Relaxed surfaces of La8Ni4Br7 (C2/m)

Miller indices refer to the conventional cell with roughly a = 29.7 Å, b = 4.0 Å, c = 8.8 Å, beta = 94.2°. A slab's termination, or an adsorbate's site, needn't be the most stable one. Unless it was free, the lattice is the bulk crystal's, which may come from another functional.

A (001) slab with CH3 added as an adsorbate (28 Br, 1 C, 3 H, 32 La and 16 Ni atoms, net moment 1.6 μB), relaxed in RPBE with the first 38 atoms held:
80
Lattice="8.2366 0 0 -2.0591 15.306 0 0 0 33.388" pbc="T T F"
Br 0 0.257 6.835
Br 4.118 0.257 6.835
Br 0 5.887 7.123
Br 4.118 5.887 7.123
La 0 2.934 8.141
La 4.118 2.934 8.141
Br 0 12.145 8.139
Br 4.118 12.145 8.139
La 0 15.003 9.345
La 4.118 15.003 9.345
La 2.059 6.212 9.454
La 6.177 6.212 9.454
Br 0 8.703 9.797
Br 4.118 8.703 9.797
Ni 2.059 3.026 10.012
Ni 6.177 3.026 10.012
La 2.059 11.71 10.523
La 6.177 11.71 10.523
Ni 0 1.249 10.663
Ni 4.118 1.249 10.663
Ni 2.059 14.196 11.671
Ni 6.177 14.196 11.671
La 0 3.735 11.811
La 4.118 3.735 11.811
Ni 0 12.414 12.347
Ni 4.118 12.414 12.347
Br 2.059 6.691 12.517
Br 6.177 6.691 12.517
La 0 9.252 12.849
La 4.118 9.252 12.849
La 2.059 0.43 12.892
La 6.177 0.43 12.892
La 2.059 12.529 14.262
La 6.177 12.529 14.262
Br 2.059 3.256 14.427
Br 6.177 3.256 14.427
Br 2.059 9.512 15.124
Br 6.177 9.512 15.124
Br 0.006 0.139 15.777
Br 4.123 0.143 15.783
Br -0.008 6.079 16.531
Br 4.108 6.097 16.521
Br -0.01 12.29 17.053
Br 4.116 12.284 17.051
La 0.046 3.047 17.342
La 4.166 3.073 17.3
La 0.016 15.103 18.612
La 4.085 15.099 18.601
La 2.042 6.316 18.815
La 6.156 6.316 18.812
Br -0.018 8.905 19.123
Br 4.092 8.901 19.126
Ni 2.023 3.164 19.221
Ni 6.159 3.163 19.221
La 2.051 11.718 19.629
La 6.17 11.693 19.631
Ni 4.124 1.385 19.841
Ni -0.003 1.37 19.858
Ni 6.123 14.204 20.66
Ni 1.998 14.336 20.784
La 4.021 3.776 21.1
La -0.099 3.883 21.113
Ni -0.056 12.524 21.405
Ni 4.104 12.53 21.406
Br 2.034 6.885 21.871
Br 6.158 6.874 21.867
La 6.257 0.537 22.047
La 1.837 0.537 22.064
La -0.024 9.42 22.173
La 4.083 9.419 22.175
La 2.003 12.703 23.128
La 6.122 12.751 23.324
Br 1.978 3.286 23.521
Br 6.068 3.265 23.525
C 6.139 15.231 24.358
Br 2.027 9.842 24.508
Br 6.145 9.843 24.504
H -0.036 1.01 24.558
H 5.23 14.862 24.892
H -1.247 14.844 24.969

A (001) slab (28 Br, 32 La and 16 Ni atoms, net moment 0.2 μB), relaxed in RPBE with the first 38 atoms held:
76
Lattice="8.2366 0 0 -2.0591 15.306 0 0 0 33.388" pbc="T T F"
Br 0 0.257 6.835
Br 4.118 0.257 6.835
Br 0 5.887 7.123
Br 4.118 5.887 7.123
La 0 2.934 8.141
La 4.118 2.934 8.141
Br 0 12.145 8.139
Br 4.118 12.145 8.139
La 0 15.003 9.345
La 4.118 15.003 9.345
La 2.059 6.212 9.454
La 6.177 6.212 9.454
Br 0 8.703 9.797
Br 4.118 8.703 9.797
Ni 2.059 3.026 10.012
Ni 6.177 3.026 10.012
La 2.059 11.71 10.523
La 6.177 11.71 10.523
Ni 0 1.249 10.663
Ni 4.118 1.249 10.663
Ni 2.059 14.196 11.671
Ni 6.177 14.196 11.671
La 0 3.735 11.811
La 4.118 3.735 11.811
Ni 0 12.414 12.347
Ni 4.118 12.414 12.347
Br 2.059 6.691 12.517
Br 6.177 6.691 12.517
La 0 9.252 12.849
La 4.118 9.252 12.849
La 2.059 0.43 12.892
La 6.177 0.43 12.892
La 2.059 12.529 14.262
La 6.177 12.529 14.262
Br 2.059 3.256 14.427
Br 6.177 3.256 14.427
Br 2.059 9.512 15.124
Br 6.177 9.512 15.124
Br -0.015 0.154 15.81
Br 4.102 0.154 15.809
Br 0.014 6.101 16.514
Br 4.131 6.101 16.511
Br 0.007 12.283 17.021
Br 4.125 12.285 17.019
La -0.093 3.082 17.356
La 4.026 3.083 17.357
La 0.006 15.089 18.575
La 4.123 15.09 18.574
La 2.093 6.373 18.791
La 6.21 6.371 18.79
Br 0.024 8.938 19.114
Br 4.142 8.936 19.11
Ni 2.109 3.242 19.261
Ni 6.227 3.242 19.261
La 2.079 11.722 19.591
La 6.197 11.723 19.592
Ni 0.027 1.443 19.869
Ni 4.144 1.444 19.87
Ni 2.14 14.305 20.692
Ni 6.254 14.307 20.693
La 0.19 3.963 21.119
La 4.308 3.963 21.12
Ni 0.065 12.564 21.352
Ni 4.183 12.563 21.352
La 2.168 0.71 21.921
La 6.285 0.712 21.922
Br 2.113 6.93 21.874
Br 6.232 6.929 21.873
La 0.061 9.472 22.176
La 4.18 9.471 22.172
La 2.163 12.804 23.128
La 6.281 12.804 23.128
Br 2.25 3.299 23.566
Br 6.369 3.301 23.566
Br 2.124 9.942 24.484
Br 6.241 9.943 24.484

A (001) slab (28 Br, 32 La and 16 Ni atoms, net moment 0.1 μB), relaxed in r2SCAN:
76
Lattice="4.0383 0 0 0 29.6617 0 0 0 33.2527" pbc="T T F"
Br 0 0.469 7.849
Br 0 6.079 8.118
Br 2.019 20.552 8.178
La 0 3.143 9.148
Br 2.019 26.796 9.097
Br 0 12.003 9.202
La 2.019 17.718 9.545
La 2.019 29.613 10.303
La 2.019 6.351 10.421
La 0 21.073 10.433
La 0 14.58 10.777
Br 2.019 23.517 10.835
Ni 2.019 3.235 10.979
Br 0 8.747 10.98
Ni 0 18.012 11.271
La 0 26.325 11.455
La 2.019 11.352 11.638
Ni 0 1.502 11.652
Ni 2.019 16.322 11.967
Ni 0 28.799 12.567
La 0 3.964 12.774
Ni 2.019 13.917 12.784
La 2.019 18.897 13.004
Ni 2.019 27.06 13.297
Ni 0 12.167 13.442
Br 2.019 6.64 13.495
Br 0 21.512 13.501
La 2.019 0.664 13.732
La 2.019 23.951 13.914
La 0 15.6 14.038
La 0 9.041 14.115
La 0 27.217 15.133
Br 2.019 3.443 15.315
La 2.019 12.419 15.292
Br 0 18.394 15.507
Br 0 24.283 16.191
Br 2.019 9.474 16.381
Br 0 0.473 16.522
Br 2.019 15.36 16.73
Br 0 6.359 16.872
Br 2.019 21.212 17.062
Br 2.019 27.101 17.746
Br 0 12.39 17.938
La 0 3.414 17.961
La 2.019 18.278 18.12
La 2.019 6.792 19.138
La 2.019 0.233 19.215
La 0 21.544 19.338
La 0 15.169 19.52
Ni 2.019 3.666 19.811
Br 0 9.193 19.757
Br 2.019 23.983 19.751
Ni 0 18.435 19.956
La 0 26.598 20.248
Ni 0 1.916 20.468
La 2.019 11.869 20.478
Ni 2.019 16.696 20.685
Ni 0 29.173 21.286
La 0 4.481 21.614
Ni 2.019 14.331 21.601
La 2.019 19.17 21.798
Ni 2.019 27.483 21.982
Br 2.019 7.086 22.273
Ni 0 12.598 22.273
Br 0 21.978 22.418
La 2.019 1.253 22.475
La 0 9.482 22.831
La 2.019 24.422 22.82
La 0 15.882 22.95
La 0 27.776 23.708
Br 2.019 3.83 24.051
La 2.019 12.69 24.105
Br 0 18.699 24.156
Br 2.019 9.754 25.135
Br 0 24.943 25.075
Br 2.019 15.364 25.404

A (100) slab (14 Br, 16 La and 8 Ni atoms), relaxed in r2SCAN:
38
Lattice="4.0383 0 0 0 17.6411 0 0 0 28.2207" pbc="T T F"
Br 0 4.881 7.839
Br 0 13.702 7.839
Br 2.019 8.563 8.104
Br 2.019 17.384 8.104
La 0 2.021 8.236
La 0 10.841 8.236
La 2.019 4.324 10.425
La 2.019 13.145 10.425
Br 0 6.825 11.025
Br 0 15.646 11.025
La 2.019 0.594 11.237
Ni 0 2.478 11.19
La 2.019 9.414 11.237
Ni 0 11.298 11.19
Ni 2.019 3.12 12.926
Ni 2.019 11.94 12.926
La 0 5.258 13.802
La 0 14.079 13.802
Br 2.019 7.978 14.11
Br 2.019 16.799 14.11
La 0 1.877 14.419
La 0 10.698 14.419
Ni 2.019 4.016 15.295
Ni 2.019 12.837 15.295
Ni 0 4.658 17.031
La 2.019 6.542 16.984
Ni 0 13.478 17.031
La 2.019 15.363 16.984
Br 0 0.31 17.195
Br 0 9.131 17.195
La 2.019 2.811 17.796
La 2.019 11.632 17.796
La 0 5.115 19.985
La 0 13.935 19.985
Br 2.019 7.393 20.117
Br 2.019 16.213 20.117
Br 0 2.254 20.382
Br 0 11.075 20.382

A (31-2) slab (56 Br, 64 La and 32 Ni atoms), relaxed in r2SCAN:
152
Lattice="16.0202 0 0 7.0356 22.8613 0 0 0 27.1978" pbc="T T F"
Br 14.157 3.197 7.793
Br 17.675 14.628 7.793
Br 11.028 5.524 7.974
Br 14.546 16.955 7.974
Br 6.883 1.728 8.127
Br 10.401 13.159 8.127
La 14.647 6.161 8.202
Br 13.315 9.066 8.188
La 18.165 17.592 8.202
Br 16.833 20.497 8.188
La 4.135 3.383 8.47
La 7.653 14.814 8.47
La 7.988 4.502 8.567
Ni 5.359 5.539 8.568
La 11.505 15.933 8.567
Ni 8.877 16.97 8.568
La 3.203 7.624 8.765
La 6.721 19.055 8.765
Br 0.173 0.1 9.312
Br 3.691 11.53 9.312
Ni 16.804 6.599 9.394
Ni 20.321 18.03 9.394
La 16.538 3.255 9.799
La 20.055 14.686 9.799
Ni 2.824 5.227 9.879
Ni 6.342 16.657 9.879
La 11.618 7.435 10.2
La 15.136 18.866 10.2
La 15.521 8.914 10.341
La 19.039 20.344 10.341
Br 12.425 0.575 10.516
Br 15.942 12.005 10.516
La 12.706 3.753 10.726
Ni 14.348 6.241 10.699
Br 8.573 6.599 10.662
La 16.224 15.184 10.726
Ni 17.866 17.672 10.699
Br 12.091 18.029 10.662
Br 5.41 8.639 10.825
Br 8.927 20.07 10.825
Br 9.534 2.865 10.87
Br 13.051 14.296 10.87
Ni 3.703 3.065 11.044
Br 9.097 10.37 10.97
Ni 7.221 14.496 11.044
Br 12.614 21.801 10.97
La 2.692 0.318 11.143
La 6.209 11.749 11.143
La 6.498 1.868 11.233
La 5.461 5.546 11.199
La 10.016 13.299 11.233
La 8.978 16.976 11.199
La 17.444 5.748 12.048
La 20.962 17.178 12.048
Ni 15.123 3.988 12.111
Br 18.045 9.041 12.134
Ni 18.641 15.419 12.111
Br 21.563 20.472 12.134
La 15.057 0.964 12.368
Ni 1.311 2.639 12.38
La 18.575 12.395 12.368
Ni 4.829 14.069 12.38
La 9.88 5.072 13.091
La 13.398 16.503 13.091
La 13.821 6.374 13.236
Br 11.074 7.956 13.166
Br 14.499 9.547 13.217
La 17.338 17.805 13.236
Br 14.592 19.386 13.166
Br 18.017 20.978 13.217
La 11.234 1.356 13.543
Ni 12.746 3.767 13.462
La 14.752 12.787 13.543
Ni 16.263 15.197 13.462
Br 8.012 0.369 13.614
Br 6.945 3.911 13.584
Br 11.53 11.8 13.614
Br 10.463 15.342 13.584
Ni 2.212 0.513 13.736
La 3.723 2.924 13.654
Ni 5.729 11.944 13.736
La 7.241 14.355 13.654
Br 3.976 6.164 13.981
Br 7.401 7.755 14.031
La 4.654 9.337 13.961
Br 7.493 17.595 13.981
Br 10.918 19.186 14.031
La 8.172 20.768 13.961
La 8.595 10.639 14.107
La 12.112 22.069 14.107
Ni 13.646 1.642 14.817
La 15.92 3.316 14.83
Ni 17.164 13.072 14.817
La 19.438 14.747 14.83
Ni 15.854 0.292 15.087
Br 16.45 6.67 15.064
La 17.051 9.963 15.15
Ni 19.372 11.723 15.087
Br 19.968 18.101 15.064
La 20.569 21.394 15.15
La 8.459 2.412 15.965
La 13.014 10.165 15.999
La 11.977 13.843 15.965
La 16.532 21.596 15.999
La 12.265 3.962 16.054
La 15.783 15.393 16.054
Ni 11.254 1.215 16.154
Br 9.378 5.341 16.228
Ni 14.772 12.646 16.154
Br 12.896 16.771 16.228
Br 5.423 1.415 16.328
Br 8.941 12.846 16.328
Br 13.065 7.072 16.373
Br 16.583 18.503 16.373
La 2.251 0.527 16.472
Br 9.902 9.112 16.536
Ni 4.127 9.47 16.498
La 5.769 11.958 16.472
Br 13.42 20.543 16.536
Ni 7.645 20.9 16.498
Br 2.533 3.706 16.681
Br 6.05 15.136 16.681
La 2.954 6.797 16.856
La 6.471 18.228 16.856
La 6.857 8.276 16.998
La 10.375 19.706 16.998
Ni 15.651 10.484 17.319
Ni 19.168 21.915 17.319
La 14.44 1.025 17.398
La 17.957 12.456 17.398
Ni 17.692 9.112 17.804
Ni 21.209 20.543 17.804
Br 14.784 4.181 17.886
Br 18.302 15.611 17.886
La 15.272 8.087 18.433
La 18.79 19.518 18.433
Ni 13.116 10.172 18.63
La 10.487 11.209 18.63
Ni 16.633 21.603 18.63
La 14.005 22.64 18.63
La 10.822 0.897 18.728
La 14.34 12.328 18.728
Br 5.16 6.645 19.01
La 3.828 9.55 18.996
Br 8.678 18.076 19.01
La 7.345 20.98 18.996
Br 8.074 2.552 19.071
Br 11.591 13.983 19.071
Br 7.447 10.187 19.224
Br 10.965 21.618 19.224
Br 0.8 1.083 19.405
Br 4.318 12.514 19.405

A (001) slab (14 Br, 16 La and 8 Ni atoms, net moment 0.2 μB), relaxed in r2SCAN with the first 19 atoms held:
38
Lattice="4.0383 0 0 -2.0192 14.8308 0 0 0 33.0314" pbc="T T F"
La 0 3.929 12.724
Ni 2.019 13.918 12.741
Br 2.019 6.62 13.429
Ni 0 12.189 13.471
La 2.019 0.642 13.894
La 0 9.011 14.123
Br 2.019 3.479 15.295
La 2.019 12.364 15.338
Br 2.019 9.438 16.405
Br 0 0.501 16.626
Br 0 6.395 16.848
La 0 3.469 17.915
Br 0 12.354 17.958
La 2.019 6.822 19.13
La 2.019 0.36 19.359
Ni 2.019 3.644 19.781
Br 0 9.213 19.824
Ni 0 1.915 20.512
La 2.019 11.904 20.528
Br 0 0.341 7.971
Br 0 5.992 8.084
La 0 3.059 9.145
Br 0 11.911 9.281
La 2.019 6.327 10.371
La 0 14.728 10.448
Ni 2.019 3.162 10.969
Br 0 8.712 10.999
Ni 0 1.446 11.743
La 2.019 11.441 11.653
La 0 4.46 21.583
Ni 2.019 14.42 21.564
Br 2.019 7.144 22.284
Ni 0 12.7 22.27
La 2.019 1.229 22.669
La 0 9.567 22.902
La 2.019 12.893 24.009
Br 2.019 3.904 24.055
Br 2.019 9.973 25.187

A (511) slab (56 Br, 64 La and 32 Ni atoms), relaxed in r2SCAN with the first 76 atoms held:
152
Lattice="17.941 0 0 -3.7165 19.0428 0 0 0 30.8695" pbc="T T F"
Ni 9.899 1.05 12.783
La 1.853 5.789 12.836
Ni 8.041 10.572 12.783
La -0.005 15.311 12.836
Ni 7.334 1.99 13.15
La 15.886 4.582 13.097
Ni 5.475 11.512 13.15
La 14.027 14.104 13.097
Br 0.708 8.845 13.378
Br -1.15 18.366 13.378
La 5.559 4.484 13.459
La 3.7 14.005 13.459
La 1.059 2.239 13.711
Br 12.773 4.064 13.66
La -0.8 11.761 13.711
Br 10.915 13.585 13.66
Br 11.451 7.812 13.787
Br 9.593 17.334 13.787
Br 4.306 7.616 13.891
Br 2.448 17.137 13.891
Br 15.103 7.419 13.995
Br 13.244 16.941 13.995
Br 15.639 1.646 14.122
La 9.412 3.471 14.071
Br 13.781 11.168 14.122
La 7.554 12.992 14.071
La 4.912 1.226 14.323
La 3.054 10.748 14.323
Br 7.904 6.386 14.404
Br 6.046 15.908 14.404
Ni 3.137 3.719 14.632
Ni 1.279 13.241 14.632
La 12.526 1.127 14.685
La 10.668 10.649 14.685
La 6.759 9.442 14.946
La 4.901 18.963 14.946
Ni 0.572 4.66 14.998
Ni -1.286 14.181 14.998
Ni 7.626 2.319 15.871
La -0.419 7.059 15.924
Ni 5.768 11.841 15.871
La -2.278 16.58 15.924
Ni 5.061 3.26 16.237
La 13.613 5.852 16.184
Ni 3.203 12.781 16.237
La 11.755 15.373 16.184
Br 0.294 0.593 16.466
La 3.286 5.753 16.547
Br -1.564 10.114 16.466
La 1.428 15.274 16.547
Br 10.5 5.333 16.747
Br 8.642 14.854 16.747
La 16.727 3.509 16.798
La 14.869 13.03 16.798
Br 9.178 9.081 16.874
Br 7.32 18.603 16.874
Br 2.034 8.885 16.979
Br 0.176 18.406 16.979
Br 12.83 8.688 17.083
Br 10.972 18.21 17.083
Br 13.366 2.915 17.21
La 7.14 4.74 17.159
Br 11.508 12.437 17.21
La 5.281 14.261 17.159
La 2.639 2.495 17.41
La 0.781 12.017 17.41
Br 5.632 7.656 17.491
Br 3.774 17.177 17.491
Ni 0.865 4.989 17.72
Ni -0.994 14.51 17.72
La 10.254 2.397 17.773
La 8.395 11.918 17.773
La 6.345 1.19 18.033
La 4.487 10.711 18.033
Ni 16.24 5.929 18.086
Ni 14.382 15.451 18.086
Br 2.464 2.342 8.14
Br 0.606 11.863 8.14
La 4.139 4.214 9.966
Ni 10.251 9.457 10.008
La 2.281 13.736 9.966
Ni 8.393 18.978 10.008
Br 2.938 7.394 10.12
Br 1.08 16.915 10.12
La 0.329 3.185 10.208
La -1.529 12.706 10.208
Ni 9.667 0.715 10.406
Ni 7.809 10.236 10.406
Br 15.007 2.913 10.49
Br 13.148 12.434 10.49
La 7.926 3.045 10.589
La 6.068 12.566 10.589
La 3.338 0.669 10.681
Br 6.52 6.18 10.706
La 1.48 10.19 10.681
Br 4.661 15.702 10.706
Br 17.788 0.313 10.839
Br -0.6 6.009 10.8
Br 15.93 9.834 10.839
Br -2.458 15.531 10.8
Br 10.197 5.142 11.128
Br 8.339 14.663 11.128
La 11.74 2.261 11.166
La 9.882 11.782 11.166
La 5.312 9.293 11.299
La 3.454 18.814 11.299
Ni 5.388 2.152 11.453
Ni 3.53 11.674 11.453
La 12.739 9.509 11.585
La 10.88 19.03 11.585
La 8.998 8.103 11.829
La 7.14 17.624 11.829
Ni 2.854 3.252 11.916
Ni 0.995 12.774 11.916
Ni 5.345 3.727 18.954
La 15.283 8.398 19.04
Ni 3.486 13.248 18.954
La 13.424 17.919 19.04
La 11.542 6.992 19.285
La 9.684 16.513 19.285
Ni 2.81 4.827 19.416
Ni 0.952 14.348 19.416
La 1.027 7.208 19.57
La -0.831 16.73 19.57
Br 15.942 1.837 19.742
La 14.399 4.719 19.704
Br 14.084 11.359 19.742
La 12.541 14.24 19.704
Br 8.351 6.666 20.03
Br 6.493 16.188 20.03
Br 8.798 0.97 20.069
Br 6.94 10.491 20.069
Br 1.679 0.799 20.163
La 4.86 6.31 20.189
Br -0.18 10.32 20.163
La 3.002 15.832 20.189
La 0.272 3.935 20.28
La -1.586 13.456 20.28
Br 11.133 4.066 20.379
Br 9.274 13.588 20.379
Ni 16.472 6.265 20.464
Ni 14.614 15.786 20.464
La 7.869 3.794 20.661
Br 3.402 9.107 20.749
La 6.011 13.316 20.661
Br 1.544 18.628 20.749
La 4.059 2.765 20.903
Ni 14.03 7.044 20.861
La 2.201 12.286 20.903
Ni 12.172 16.565 20.861
Br 5.734 4.637 22.729
Br 3.876 14.159 22.729

A (20-1) slab (28 Br, 32 La and 16 Ni atoms), relaxed in r2SCAN with the first 38 atoms held:
76
Lattice="4.0383 0 0 0 33.6388 0 0 0 32.1294" pbc="T T F"
Ni 2.019 11.806 12.35
Ni 0 28.626 12.35
Ni 0 13.661 12.633
Ni 2.019 30.481 12.633
Br 2.019 3.546 12.79
Br 0 20.365 12.79
La 2.019 6.598 13.413
La 0 23.417 13.413
La 0 16.71 13.742
La 2.019 33.53 13.742
La 0 10.002 13.81
La 2.019 26.822 13.81
La 2.019 13.415 14.535
La 0 30.234 14.535
Br 0 1.565 15.585
Br 0 5.217 15.64
Br 2.019 18.384 15.585
Br 2.019 22.036 15.64
Br 2.019 8.452 16.065
Br 0 25.271 16.065
Br 0 11.686 16.489
Br 0 15.339 16.544
Br 2.019 28.506 16.489
Br 2.019 32.158 16.544
La 2.019 3.488 17.595
La 0 20.308 17.595
La 0 6.901 18.319
La 2.019 23.72 18.319
La 0 0.193 18.387
La 2.019 17.012 18.387
La 2.019 10.305 18.716
La 0 27.125 18.716
Br 2.019 13.357 19.339
Br 0 30.177 19.339
Ni 0 3.242 19.496
Ni 2.019 20.061 19.496
Ni 2.019 5.097 19.779
Ni 0 21.916 19.779
Br 0 9.321 7.996
Br 2.019 22.461 8.02
Br 2.019 26.248 7.964
Br 0 5.597 8.058
Br 2.019 12.775 8.564
La 2.019 7.656 9.695
La 0 24.432 9.673
La 0 11.117 10.462
La 2.019 27.802 10.537
La 0 4.543 10.725
La 2.019 21.371 10.69
La 2.019 14.469 10.992
La 0 31.193 11.047
Br 0 0.651 11.454
Br 2.019 17.519 11.482
Ni 2.019 24.268 11.729
Ni 0 7.416 11.76
Ni 2.019 9.28 12.016
Ni 0 26.115 11.98
Ni 0 24.442 20.114
Ni 2.019 7.608 20.15
Ni 0 9.455 20.4
Ni 2.019 26.307 20.37
Br 0 16.204 20.648
Br 2.019 33.071 20.675
La 2.019 2.53 21.082
La 0 19.254 21.137
La 0 12.351 21.44
La 2.019 29.179 21.405
La 0 5.921 21.592
La 2.019 22.606 21.667
La 0 26.067 22.435
La 2.019 9.291 22.457
Br 0 20.948 23.566
Br 0 11.262 24.11
Br 2.019 24.401 24.134
Br 2.019 28.125 24.071
Br 0 7.474 24.166

A (51-1) slab (56 Br, 64 La and 32 Ni atoms), relaxed in r2SCAN with the first 66 atoms held:
152
Lattice="17.941 0 0 5.3734 18.6432 0 0 0 29.5101" pbc="T T F"
La 0.975 2.814 12.144
La 3.662 12.135 12.144
Br 4.336 3.53 12.229
La 7.449 4.292 12.151
Br 7.023 12.852 12.229
La 10.135 13.614 12.151
La 15.063 3.978 12.357
La 17.749 13.299 12.357
Ni 17.131 0.759 12.73
Ni 12.641 2.628 12.729
Ni 19.817 10.08 12.73
Ni 15.328 11.95 12.729
La 11.357 5.369 12.755
La 14.044 14.69 12.755
Ni 14.565 1.221 13.627
Ni 10.076 3.09 13.627
La 18.536 7.802 13.601
Ni 17.252 10.542 13.627
Ni 12.763 12.412 13.627
La 21.222 17.124 13.601
La 14.83 9.193 13.999
La 17.517 18.514 13.999
Br 4.929 0.319 14.127
Br 7.616 9.64 14.127
La 8.29 1.035 14.212
La 4.503 8.879 14.206
La 10.977 10.357 14.212
La 7.19 18.2 14.206
Br 17.408 4.778 14.325
Br 20.095 14.099 14.325
Br 6.666 5.822 14.703
Br 9.352 15.144 14.703
Br 13.81 6.038 14.755
Br 3.014 6.254 14.807
Br 16.497 15.36 14.755
Br 5.701 15.576 14.807
Br 10.212 7.298 15.185
Br 12.899 16.62 15.185
La 16.644 1.719 15.298
La 5.176 3.198 15.304
La 19.33 11.041 15.298
La 7.863 12.519 15.304
Br 2.063 2.436 15.383
Br 4.75 11.757 15.383
La 12.79 2.883 15.511
La 15.477 12.205 15.511
Ni 10.369 1.534 15.883
La 9.085 4.274 15.909
Ni 17.545 8.986 15.884
Ni 13.055 10.855 15.883
La 11.771 13.596 15.909
Ni 20.231 18.308 15.884
Ni 12.293 0.126 16.781
Ni 7.803 1.996 16.78
La 16.263 6.708 16.755
Ni 14.979 9.448 16.781
Ni 10.49 11.317 16.78
La 18.95 16.029 16.755
La 12.558 8.098 17.153
La 15.244 17.42 17.153
Br 5.344 8.546 17.281
Br 8.03 17.867 17.281
La 20.172 7.784 17.359
La 8.704 9.262 17.366
La 22.859 17.106 17.359
La 11.391 18.584 17.366
Br 12.468 6.117 7.002
Br 15.155 15.438 7.002
Br 9.882 2.991 7.619
Br 12.568 12.312 7.619
La 13.104 3.209 8.119
La 15.79 12.531 8.119
Br 18.27 8.172 8.598
Br 20.957 17.493 8.598
Br 12.049 0.271 8.782
Br 14.735 9.592 8.782
La 17.628 4.241 8.963
La 20.315 13.563 8.963
La 10.293 5.431 9.124
La 12.98 14.753 9.124
La 14.011 6.522 9.612
La 16.697 15.843 9.612
Ni 15.019 3.846 9.669
Ni 17.706 13.168 9.669
Ni 1.507 1.77 9.911
Ni 4.193 11.091 9.911
La 2.753 8.96 10.344
La 5.439 18.282 10.344
Ni 16.769 2.369 10.517
Ni 12.447 4.288 10.472
Ni 19.455 11.69 10.517
Ni 15.134 13.61 10.472
Br 7.145 1.604 10.771
Br 9.832 10.926 10.771
La 14.392 0.889 10.858
La 17.078 10.21 10.858
La 10.521 2.129 10.998
La 13.208 11.451 10.998
La 4.047 0.72 11.101
Br 19.437 5.744 11.054
La 6.733 10.042 11.101
Br 22.124 15.065 11.054
Br 8.831 7.01 11.276
Br 11.517 16.332 11.276
Br 5.222 7.419 11.511
Br 7.909 16.74 11.511
Br 16.038 7.181 11.782
Br 18.724 16.503 11.782
Br 12.438 8.389 11.902
Br 15.124 17.71 11.902
Br 15.157 3.717 17.655
Br 17.844 13.038 17.655
Br 11.583 4.917 17.751
Br 14.27 14.239 17.751
Br 4.41 4.728 17.963
Br 7.097 14.05 17.963
Br 18.745 5.11 18.28
Br 21.432 14.432 18.28
La 2.941 2.065 18.403
La 5.628 11.387 18.403
La 14.427 0.65 18.518
La 10.674 1.863 18.534
La 17.113 9.972 18.518
La 13.361 11.184 18.534
Br 17.788 1.163 18.719
Br 20.475 10.484 18.719
Ni 8.234 0.577 18.924
Ni 10.921 9.899 18.924
Br 8.367 6.288 19.037
Br 11.054 15.61 19.037
La 6.883 3.15 19.054
Ni 15.163 7.873 19.061
La 9.57 12.472 19.054
Ni 17.85 17.195 19.061
Ni 5.436 1.108 19.584
Ni 8.123 10.43 19.584
Ni 12.612 8.388 19.841
Ni 15.299 17.709 19.841
La 13.605 5.702 19.929
La 16.291 15.023 19.929
La 17.313 6.753 20.412
La 20 16.075 20.412
La 10.014 8.362 20.74
La 12.701 17.683 20.74
Br 12.655 2.691 20.847
Br 15.342 12.013 20.847
La 14.517 9.004 21.437
La 17.204 18.326 21.437
Br 17.719 9.274 21.843
Br 20.406 18.596 21.843
Br 15.144 6.104 22.558
Br 17.831 15.426 22.558

A (11-1) slab (42 Br, 48 La and 24 Ni atoms), relaxed in r2SCAN:
114
Lattice="14.9676 0 0 2.0826 19.29 0 0 0 27.9152" pbc="T T F"
Br 7.461 1.607 8.399
La 10.867 2.055 8.376
Br 8.503 11.252 8.399
La 11.908 11.7 8.376
Br 12.237 8.62 8.641
Br 13.279 18.265 8.641
Br 8.92 6.821 9.176
Br 9.961 16.466 9.176
La 11.847 5.499 9.516
La 12.889 15.144 9.516
La 14.031 0.093 9.784
La 15.073 9.738 9.784
Ni 12.7 2.69 10.003
Ni 13.741 12.335 10.003
La 8.059 4.085 10.233
Br 14.957 6.466 10.218
La 6.622 9.299 10.225
La 9.1 13.73 10.233
Br 15.999 16.111 10.218
La 7.663 18.944 10.225
Ni 2.583 0.201 10.401
Ni 3.625 9.846 10.401
Ni 10.388 3.147 10.679
Ni 11.429 12.792 10.679
Br 5.804 6.428 11.008
Br 6.845 16.073 11.008
La 14.821 3.26 11.176
La 15.863 12.905 11.176
La 2.921 7.569 11.343
La 3.962 17.214 11.343
Br 5.841 2.362 11.639
Br 6.883 12.007 11.639
La 10.516 0.369 11.715
La 11.557 10.014 11.715
Br 2.707 4.343 11.919
Br 3.748 13.988 11.919
Ni 0.444 0.425 11.999
Ni 1.485 10.07 11.999
Ni 12.99 1.295 12.171
Ni 14.031 10.94 12.171
Br 11.669 6.849 12.27
Br 12.71 16.494 12.27
La 2.968 1.219 12.664
Br 8.587 8.837 12.669
La 4.009 10.864 12.664
Br 9.628 18.482 12.669
La 11.318 3.779 13.041
La 12.36 13.424 13.041
Br 8.434 4.973 13.188
La 14.467 8.118 13.23
Br 9.475 14.618 13.188
La 15.508 17.763 13.23
Ni 2.74 8.405 13.812
Ni 3.782 18.05 13.812
La 5.914 7.493 13.934
La 6.956 17.138 13.934
La 7.867 2.005 13.981
Br 14.375 4.749 13.958
La 8.908 11.65 13.981
Br 15.416 14.394 13.958
Ni 11.041 1.093 14.103
Ni 12.083 10.738 14.103
La 14.283 1.38 14.686
Br 5.348 4.525 14.727
La 15.324 11.025 14.686
Br 6.389 14.17 14.727
La 2.463 5.719 14.875
La 3.504 15.364 14.875
Br 5.194 0.661 15.246
Br 6.236 10.306 15.246
La 10.814 8.279 15.251
La 11.855 17.924 15.251
Br 2.112 2.649 15.646
Br 3.154 12.294 15.646
Ni 15.76 8.203 15.745
Ni 16.801 17.848 15.745
Ni 13.338 9.073 15.916
Ni 14.379 18.718 15.916
Br 11.074 5.155 15.997
Br 12.116 14.8 15.997
La 3.266 9.129 16.201
La 4.307 18.774 16.201
Br 7.94 7.136 16.276
Br 8.982 16.781 16.276
La 10.861 1.929 16.572
La 11.902 11.574 16.572
La 13.928 6.238 16.739
La 14.969 15.883 16.739
Br 7.977 3.07 16.907
Br 9.019 12.715 16.907
Ni 3.394 6.351 17.236
Ni 4.435 15.996 17.236
Ni 11.198 9.297 17.515
Ni 12.24 18.942 17.515
La 7.16 0.199 17.69
Br 13.792 3.032 17.697
La 5.722 5.413 17.682
La 8.201 9.844 17.69
Br 14.833 12.677 17.697
La 6.764 15.058 17.682
Ni 1.082 6.807 17.912
Ni 2.123 16.452 17.912
La 14.718 9.405 18.131
La 15.759 19.05 18.131
La 1.934 3.999 18.399
La 2.975 13.644 18.399
Br 4.862 2.677 18.739
Br 5.903 12.322 18.739
Br 1.544 0.878 19.274
Br 2.586 10.523 19.274
La 2.914 7.443 19.539
Br 6.32 7.891 19.516
La 3.956 17.088 19.539
Br 7.361 17.536 19.516
